Relaxed crystal structures

HfMo3C3 (Pm-3m), relaxed in r2SCAN:
{"group": "Pm-3m", "cell": {"a": 4.367}, "sites": [["Hf", "1a", 0, 0, 0], ["Mo", "3c", 0, 0.5, 0.5], ["C", "3d", 0.5, 0, 0]]}

NpHfC2 (R-3m), relaxed in r2SCAN:
{"group": "R-3m", "cell": {"a": 3.364, "c": 17.179}, "sites": [["Hf", "3a", 0, 0, 0], ["Np", "3b", 0, 0, 0.5], ["C", "6c", 0, 0, 0.2552]]}

UHf2C3 (P-3m1), relaxed in r2SCAN:
{"group": "P-3m1", "cell": {"a": 3.345, "c": 8.346}, "sites": [["U", "1a", 0, 0, 0], ["Hf", "2d", "1/3", "2/3", 0.6552], ["C", "2d", "1/3", "2/3", 0.1772], ["C", "1b", 0, 0, 0.5]]}

UHf3C4 (Pm-3m), relaxed in PBEsol:
{"group": "Pm-3m", "cell": {"a": 4.692}, "sites": [["U", "1a", 0, 0, 0], ["Hf", "3c", 0, 0.5, 0.5], ["C", "3d", 0.5, 0, 0], ["C", "1b", 0.5, 0.5, 0.5]]}

UHf3C4 (Cmmm), relaxed in PBEsol:
{"group": "Cmmm", "cell": {"a": 9.368, "b": 6.674, "c": 3.304}, "sites": [["U", "2a", 0, 0, 0], ["Hf", "2b", 0.5, 0, 0], ["Hf", "4f", 0.25, 0.25, 0.5], ["C", "4g", 0.2474, 0, 0], ["C", "4j", 0, 0.2544, 0.5]]}

UHf3C4 (P4/nmm), relaxed in PBEsol:
{"group": "P4/nmm", "origin": 2, "cell": {"a": 3.294, "c": 18.858}, "sites": [["U", "2c", 0.25, 0.25, 0.0663], ["Hf", "2c", 0.25, 0.25, 0.3187], ["Hf", "2c", 0.25, 0.25, 0.5604], ["Hf", "2c", 0.25, 0.25, 0.8017], ["C", "2c", 0.25, 0.25, 0.1917], ["C", "2c", 0.25, 0.25, 0.4388], ["C", "2c", 0.25, 0.25, 0.6832], ["C", "2c", 0.25, 0.25, 0.9255]]}

UHf3C4 (C2/m), relaxed in r2SCAN:
{"group": "C2/m", "cell": {"a": 9.441, "b": 9.453, "c": 14.264, "beta": 90.12}, "sites": [["Hf", "4i", 0.1229, 0, 0.0947], ["U", "4i", 0.6258, 0, 0.0886], ["U", "8j", 0.3734, 0.2512, 0.0884], ["C", "4i", 0.3686, 0, 0.0921], ["C", "4i", 0.8795, 0, 0.0875], ["C", "8j", 0.1222, 0.2423, 0.0918], ["Hf", "4i", 0.3719, 0, 0.2608], ["Hf", "4i", 0.8765, 0, 0.2614], ["Hf", "8j", 0.124, 0.2475, 0.261], ["C", "4i", 0.1239, 0, 0.2573], ["C", "4i", 0.6245, 0, 0.253], ["C", "8j", 0.374, 0.2502, 0.2541], ["Hf", "4i", 0.1247, 0, 0.4196], ["Hf", "4i", 0.6247, 0, 0.42], ["Hf", "8j", 0.3747, 0.25, 0.4207], ["C", "4i", 0.3751, 0, 0.4188], ["C", "4i", 0.8743, 0, 0.4183], ["C", "8j", 0.1247, 0.2504, 0.419]]}

U3Hf5C8 (C2/m), relaxed in r2SCAN:
{"group": "C2/m", "cell": {"a": 9.54, "b": 9.559, "c": 9.597, "beta": 90.12}, "sites": [["Hf", "4i", 0.1231, 0, 0.14], ["U", "4i", 0.627, 0, 0.1308], ["U", "8j", 0.3742, 0.2517, 0.1302], ["C", "4i", 0.3691, 0, 0.1334], ["C", "4i", 0.8793, 0, 0.1294], ["C", "8j", 0.1232, 0.2426, 0.1349], ["Hf", "4i", 0.3728, 0, 0.3839], ["Hf", "4i", 0.877, 0, 0.3845], ["Hf", "8j", 0.1248, 0.2475, 0.3834], ["C", "4i", 0.1249, 0, 0.3807], ["C", "4i", 0.6246, 0, 0.3764], ["C", "8j", 0.3747, 0.2497, 0.3777]]}

U3Hf5C8 (C2/m), relaxed in PBEsol:
{"group": "C2/m", "cell": {"a": 9.431, "b": 9.454, "c": 9.471, "beta": 90.4}, "sites": [["Hf", "4i", 0.122, 0, 0.1359], ["U", "4i", 0.6248, 0, 0.128], ["U", "8j", 0.3726, 0.2511, 0.1287], ["C", "4i", 0.368, 0, 0.1356], ["C", "4i", 0.877, 0, 0.1255], ["C", "8j", 0.1208, 0.2429, 0.1339], ["Hf", "4i", 0.3718, 0, 0.3829], ["Hf", "4i", 0.8766, 0, 0.3829], ["Hf", "8j", 0.1241, 0.2472, 0.3819], ["C", "4i", 0.1242, 0, 0.3808], ["C", "4i", 0.6241, 0, 0.3735], ["C", "8j", 0.3739, 0.2496, 0.3752]]}

UHf3C4 (I-43m), relaxed in r2SCAN:
{"group": "I-43m", "cell": {"a": 9.455}, "sites": [["U", "8c", 0.1266, 0.1266, 0.1266], ["Hf", "24g", 0.3749, 0.3749, 0.1195], ["C", "8c", 0.8725, 0.8725, 0.8725], ["C", "24g", 0.1246, 0.1246, 0.3733]]}
